Relaxed surfaces of Zr3V3C (Fd-3m)

Miller indices refer to the conventional cell with roughly a = 12.0 Å. A slab's termination, or an adsorbate's site, needn't be the most stable one. Unless it was free, the lattice is the bulk crystal's, which may come from another functional.

A (111) slab (8 C, 24 V and 24 Zr atoms), relaxed in PBEsol with the first 21 atoms held:
56
Lattice="8.5497 0 0 -4.2748 7.4042 0 0 0 27.3368" pbc="T T F"
V 2.137 1.234 11.451
C 6.412 1.234 11.451
V 0 4.936 11.451
V 4.275 4.936 11.451
V -2.137 6.17 12.175
Zr 4.779 0.291 12.736
Zr 8.046 0.291 12.736
Zr 6.412 3.12 12.736
V 0.834 2.95 12.856
V 3.44 2.95 12.856
V 2.137 5.207 12.856
Zr 2.137 0.652 14.481
Zr -0.504 5.227 14.481
Zr 4.779 5.227 14.481
C 0 0 14.942
C 4.275 0 14.942
C -2.137 3.702 14.942
V 2.137 3.702 14.942
Zr -0.504 2.177 15.403
Zr 4.779 2.177 15.403
Zr 2.137 6.752 15.403
Zr 4.81 0.309 7.59
Zr 8.015 0.309 7.59
Zr 6.412 3.085 7.59
C -0.02 2.456 7.922
C 4.295 2.456 7.922
C 2.137 6.194 7.922
V -2.137 6.17 8.191
Zr 2.137 1.823 8.492
Zr 0.51 4.642 8.492
Zr 3.765 4.642 8.492
V -2.137 4.607 10.027
V -3.491 6.952 10.027
V -0.784 6.952 10.027
Zr -0.507 2.175 10.169
Zr 4.782 2.175 10.169
Zr 2.137 6.756 10.169
V 2.137 3.702 10.684
V 2.137 2.164 17.09
Zr -2.137 4.293 17.148
V 0.805 4.471 17.09
V 3.47 4.471 17.09
Zr -3.763 7.109 17.148
Zr -0.512 7.109 17.148
V 6.412 1.234 17.562
V -0.055 2.436 18.37
V 4.33 2.436 18.37
V 2.137 6.233 18.37
C -2.137 6.17 18.567
V 2.137 3.702 19.024
Zr 2.137 0.731 19.606
Zr -0.436 5.188 19.606
Zr 4.71 5.188 19.606
V 5.192 0.53 19.75
V 7.632 0.53 19.75
V 6.412 2.643 19.75

A (100) slab (8 C, 24 V and 24 Zr atoms), relaxed in PBEsol:
56
Lattice="8.5497 0 0 0 8.5497 0 0 0 27.091" pbc="T T F"
V 4.225 0 7.833
V 2.187 1.236 8.221
V 2.187 7.313 8.221
Zr 2.021 4.275 8.507
Zr 7.974 2.308 8.92
Zr 7.974 6.241 8.92
Zr 4.639 2.549 9.098
Zr 4.639 6.001 9.098
C 8.513 4.275 9.358
V 0.864 0 9.929
Zr 6.255 0 9.901
V 3.526 0 10.133
C 6.417 2.157 10.44
C 6.417 6.393 10.44
V 2.157 2.086 10.544
V 2.157 6.464 10.544
V 3.472 4.275 11.018
V 0.857 4.275 11.112
Zr 6.548 4.275 11.154
Zr 8.076 1.626 12.013
Zr 8.076 6.924 12.013
Zr 4.826 1.67 12.077
Zr 4.826 6.88 12.077
Zr 2.175 0 12.772
V 2.182 3.006 12.999
V 2.182 5.544 12.999
C 0.033 0 13.519
V 4.294 4.275 13.521
C 4.308 0 13.572
V 0.02 4.275 13.57
V 6.456 3.006 14.092
V 6.456 5.544 14.092
Zr 6.45 0 14.319
Zr 0.551 1.67 15.015
Zr 0.551 6.88 15.015
Zr 3.801 1.626 15.078
Zr 3.801 6.924 15.078
Zr 2.273 4.275 15.937
V 5.132 4.275 15.979
V 7.747 4.275 16.073
V 6.432 2.086 16.547
V 6.432 6.464 16.547
C 2.142 2.157 16.651
C 2.142 6.393 16.651
V 7.801 0 16.958
Zr 1.98 0 17.191
V 5.139 0 17.162
C 4.238 4.275 17.733
Zr 0.364 2.549 17.993
Zr 0.364 6.001 17.993
Zr 3.699 2.308 18.171
Zr 3.699 6.241 18.171
Zr 6.296 4.275 18.584
V 6.462 1.236 18.87
V 6.462 7.313 18.87
V 8.5 0 19.258

A (110) slab (12 C, 36 V and 36 Zr atoms), relaxed in PBEsol with the first 34 atoms held:
84
Lattice="8.5497 0 0 0 12.091 0 0 0 27.4941" pbc="T T F"
V 6.412 5.455 11.444
V 2.137 6.636 11.444
Zr 0.504 1.511 11.775
Zr 3.771 1.511 11.775
Zr 4.779 10.58 11.775
Zr 8.046 10.58 11.775
C 2.137 3.023 12.279
V 6.412 3.023 12.279
V 2.137 9.068 12.279
C 6.412 9.068 12.279
Zr 0.504 4.534 12.783
Zr 3.771 4.534 12.783
Zr 4.779 7.557 12.783
Zr 8.046 7.557 12.783
V 6.412 0.59 13.113
V 2.137 11.501 13.113
V 0 0 14.416
V 4.275 0 14.416
Zr 2.137 2.224 14.416
V 5.109 2.433 14.416
V 7.715 2.433 14.416
Zr 6.412 5.247 14.416
C 0 6.046 14.416
C 4.275 6.046 14.416
Zr 2.137 6.844 14.416
V 0.834 9.658 14.416
V 3.44 9.658 14.416
Zr 6.412 9.867 14.416
V 6.412 0.59 15.719
V 2.137 11.501 15.719
Zr 0.504 4.534 16.05
Zr 3.771 4.534 16.05
Zr 4.779 7.557 16.05
Zr 8.046 7.557 16.05
Zr 0.453 4.499 7.695
Zr 3.822 4.499 7.695
Zr 4.728 7.593 7.695
Zr 8.097 7.593 7.695
C 2.137 3.068 7.937
C 6.412 9.024 7.937
V 6.412 2.954 8.191
V 2.137 9.137 8.191
Zr 0.562 1.587 8.594
Zr 3.713 1.587 8.594
Zr 4.837 10.504 8.594
Zr 7.988 10.504 8.594
V 6.412 5.496 8.885
V 2.137 6.595 8.885
C 0 0 10.065
C 4.275 0 10.065
V 5.083 3.551 10.082
V 7.741 3.551 10.082
V 0 6.046 10.138
V 4.275 6.046 10.138
V 0.808 8.54 10.082
V 3.466 8.54 10.082
Zr 6.412 0.81 10.17
Zr 2.137 3.833 10.178
Zr 6.412 8.258 10.178
Zr 2.137 11.281 10.17
V 6.412 3.017 16.615
V 2.137 9.074 16.615
C 2.137 3.032 16.66
C 6.412 9.059 16.66
Zr 0.482 1.521 17.054
Zr 3.793 1.521 17.054
Zr 4.757 10.57 17.054
Zr 8.068 10.57 17.054
V 6.412 5.504 17.275
V 2.137 6.587 17.275
V 0 6.046 18.543
V 4.275 6.046 18.543
C 0 0 18.61
C 4.275 0 18.61
V 5.151 3.666 18.64
V 7.674 3.666 18.64
V 0.876 8.425 18.64
V 3.399 8.425 18.64
Zr 6.412 0.761 18.693
Zr 2.137 3.971 18.67
Zr 6.412 8.12 18.67
Zr 2.137 11.33 18.693
V 6.412 5.339 19.756
V 2.137 6.752 19.756

A (211) slab (20 C, 60 V and 60 Zr atoms), relaxed in PBEsol with the first 52 atoms held:
140
Lattice="8.5497 0 0 0 20.9423 0 0 0 27.3404" pbc="T T F"
Zr 4.779 4.774 11.493
Zr 8.046 4.774 11.493
V 2.137 18.856 11.473
Zr 4.779 20.481 11.493
Zr 8.046 20.481 11.493
V 5.109 11.876 11.684
V 7.715 11.876 11.684
Zr 2.137 6.52 11.854
Zr 2.137 11.755 11.854
V 2.137 3.49 12.436
C 6.412 3.49 12.436
V 6.412 9.748 12.436
C 2.137 13.962 12.436
V 6.412 13.962 12.436
V 6.412 18.175 12.436
Zr 2.137 0.461 13.018
Zr 2.137 16.168 13.018
V 5.109 16.047 13.188
V 7.715 16.047 13.188
Zr 4.779 2.206 13.379
Zr 8.046 2.206 13.379
Zr 4.779 7.442 13.379
Zr 8.046 7.442 13.379
V 2.137 9.067 13.4
C 0 0 13.67
C 4.275 0 13.67
V 0 10.471 13.67
V 4.275 10.471 13.67
V 6.412 11.876 13.941
Zr 0.504 13.5 13.961
Zr 3.771 13.5 13.961
Zr 0.504 18.736 13.961
Zr 3.771 18.736 13.961
V 0.834 4.895 14.152
V 3.44 4.895 14.152
Zr 6.412 4.774 14.322
Zr 6.412 20.481 14.322
V 2.137 2.767 14.904
V 2.137 6.981 14.904
C 6.412 6.981 14.904
V 2.137 11.194 14.904
C 2.137 17.452 14.904
V 6.412 17.452 14.904
Zr 6.412 9.187 15.486
Zr 6.412 14.423 15.486
V 0.834 9.067 15.657
V 3.44 9.067 15.657
Zr 0.504 0.461 15.847
Zr 3.771 0.461 15.847
Zr 0.504 16.168 15.847
Zr 3.771 16.168 15.847
V 6.412 2.086 15.868
V 6.412 2.838 7.707
V 6.412 7.543 7.772
Zr 2.137 9.143 8.243
Zr 2.137 14.189 8.212
V 5.13 9.07 8.396
V 7.694 9.07 8.396
Zr 4.423 16.161 8.411
Zr 8.402 16.161 8.411
Zr 4.781 0.568 8.51
Zr 8.043 0.568 8.51
V 2.137 2.169 8.666
C 0.009 13.951 8.654
C 4.265 13.951 8.654
V 4.472 3.512 8.811
V 8.353 3.512 8.811
C 6.412 16.21 8.923
V 6.412 4.864 9.05
Zr 0.443 6.579 9.039
Zr 3.831 6.579 9.039
Zr 0.459 11.768 9.078
Zr 3.815 11.768 9.078
Zr 6.412 13.755 9.347
V 0.917 18.887 9.25
V 3.358 18.887 9.25
Zr 6.412 18.64 9.439
C 2.137 10.471 9.926
C 6.412 20.903 9.876
V 2.137 4.224 10.033
V 6.412 10.422 9.952
V 2.137 16.687 9.988
V 2.137 20.913 10.033
Zr 6.412 2.178 10.607
Zr 6.412 7.439 10.642
V 0.798 2.074 10.667
V 3.477 2.074 10.667
Zr 0.489 9.195 10.942
Zr 3.786 9.195 10.942
Zr 0.493 14.434 10.928
Zr 3.782 14.434 10.928
V 6.412 16.086 10.918
C 0.018 6.976 11.181
C 4.257 6.976 11.181
V 0.051 17.45 11.2
V 4.224 17.45 11.2
V 0.003 3.502 16.136
V 4.272 3.502 16.136
C 0.054 13.998 16.119
C 4.221 13.998 16.119
Zr 4.762 6.546 16.415
Zr 8.063 6.546 16.415
V 2.137 4.897 16.522
Zr 4.805 11.773 16.456
Zr 8.02 11.773 16.456
Zr 2.137 18.78 16.722
V 5.085 18.891 16.669
V 7.74 18.891 16.669
Zr 2.137 13.475 16.794
V 6.412 4.348 17.346
V 6.412 16.754 17.302
V 6.412 0.038 17.354
C 6.412 10.341 17.401
C 2.137 0.019 17.467
V 2.137 10.558 17.461
C 6.412 13.131 17.497
Zr 2.137 2.215 17.868
Zr 2.137 7.366 17.92
V 5.059 2.121 18.014
V 7.766 2.121 18.014
Zr 4.751 9.135 18.273
Zr 8.073 9.135 18.273
Zr 4.772 14.375 18.259
Zr 8.052 14.375 18.259
V 2.137 16.198 18.276
V 0.206 17.466 18.537
V 4.069 17.466 18.537
C 0.012 6.951 18.673
C 4.263 6.951 18.673
V 6.412 18.771 18.694
Zr 0.39 4.766 18.789
Zr 3.885 4.766 18.789
Zr 0.483 20.395 18.836
Zr 3.792 20.395 18.836
V 0.868 11.73 18.887
V 3.407 11.73 18.887
Zr 6.412 6.526 19.14
Zr 6.412 11.693 19.148
V 6.412 3.5 19.49
V 2.137 18.17 19.639
